Relaxed point defects in Ba3MgIr2O9 (P63/mmc)

Each is one defect in a periodic cell, named by the atoms that it adds and removes. Nearby atoms may have rearranged, and its site needn't be the most stable one. Unless it was free, the lattice is the bulk crystal's, which may come from another functional.

One O vacancy (Ba18Ir12Mg6O53), relaxed in PBEsol:
89
Lattice="-8.57 -4.9479 0 8.57 -4.9479 0 0 0 14.1145" pbc="T T T"
Mg -2.854 -4.973 0.009
Mg 2.857 -4.967 0
Mg -0.003 -0.025 0.009
O -2.847 -6.679 1.145
O 2.857 -6.698 1.121
O -0.01 -1.731 1.145
Ba 0.023 -6.609 1.213
Ba 5.69 -6.609 1.213
O -1.376 -4.121 1.178
O 1.381 -4.109 1.173
O 4.332 -4.109 1.173
O 7.089 -4.121 1.178
Ba 2.857 -1.715 1.151
O -7.079 -4.221 1.286
O -4.347 -4.221 1.286
Ir -5.713 -3.355 2.325
Ir 0.001 -3.299 2.256
Ir 5.712 -3.299 2.256
O -1.509 -7.461 3.529
O -4.201 -7.414 3.529
O 1.519 -7.394 3.529
O 4.194 -7.394 3.529
Ba 2.857 -4.96 3.529
Ba -2.824 -4.941 3.529
O 0.004 -4.86 3.529
O 5.71 -4.86 3.529
Ba 8.538 -4.941 3.529
O -1.348 -2.513 3.529
O 1.344 -2.466 3.529
Ir -5.713 -3.355 4.732
Ir 0.001 -3.299 4.801
Ir 5.712 -3.299 4.801
Ba 0.023 -6.609 5.844
Ba 5.69 -6.609 5.844
O -7.079 -4.221 5.771
O -4.347 -4.221 5.771
O -2.847 -6.679 5.913
O 2.857 -6.698 5.936
O -1.376 -4.121 5.879
O 1.381 -4.109 5.884
O 4.332 -4.109 5.884
O 7.089 -4.121 5.879
O -0.01 -1.731 5.913
Ba 2.857 -1.715 5.907
Mg -2.854 -4.973 7.048
Mg -0.003 -0.025 7.048
Mg 2.857 -4.967 7.058
O 0.025 -8.206 8.197
O -4.335 -5.811 8.222
O -1.377 -5.819 8.228
O 1.38 -5.805 8.232
O 4.333 -5.805 8.232
Ba -5.713 -3.316 8.246
O -2.881 -3.258 8.197
O 2.857 -3.257 8.221
O -1.48 -0.871 8.228
O 1.479 -0.863 8.222
Ba -0.01 -3.318 8.262
Ba 5.723 -3.318 8.262
Ir 0.006 -6.621 9.31
Ir -2.863 -1.673 9.31
Ir 2.857 -1.665 9.316
O -1.341 -7.412 10.586
O 1.358 -7.403 10.586
O -5.713 -5.051 10.586
O -0.008 -5.066 10.586
O 5.722 -5.066 10.586
Ba -2.861 -4.971 10.586
Ba 2.857 -4.963 10.586
O -4.215 -2.455 10.586
O -1.515 -2.464 10.586
O 1.502 -2.449 10.586
O 4.211 -2.449 10.586
Ba 0.004 -0.023 10.586
Ir 0.006 -6.621 11.862
Ir -2.863 -1.673 11.862
Ir 2.857 -1.665 11.856
O -4.335 -5.811 12.95
O -1.377 -5.819 12.943
O 1.38 -5.805 12.94
O 4.333 -5.805 12.94
Ba -5.713 -3.316 12.926
Ba -0.01 -3.318 12.91
Ba 5.723 -3.318 12.91
O -1.48 -0.871 12.943
O 1.479 -0.863 12.95
O 0.025 -8.206 12.974
O -2.881 -3.258 12.974
O 2.857 -3.257 12.95
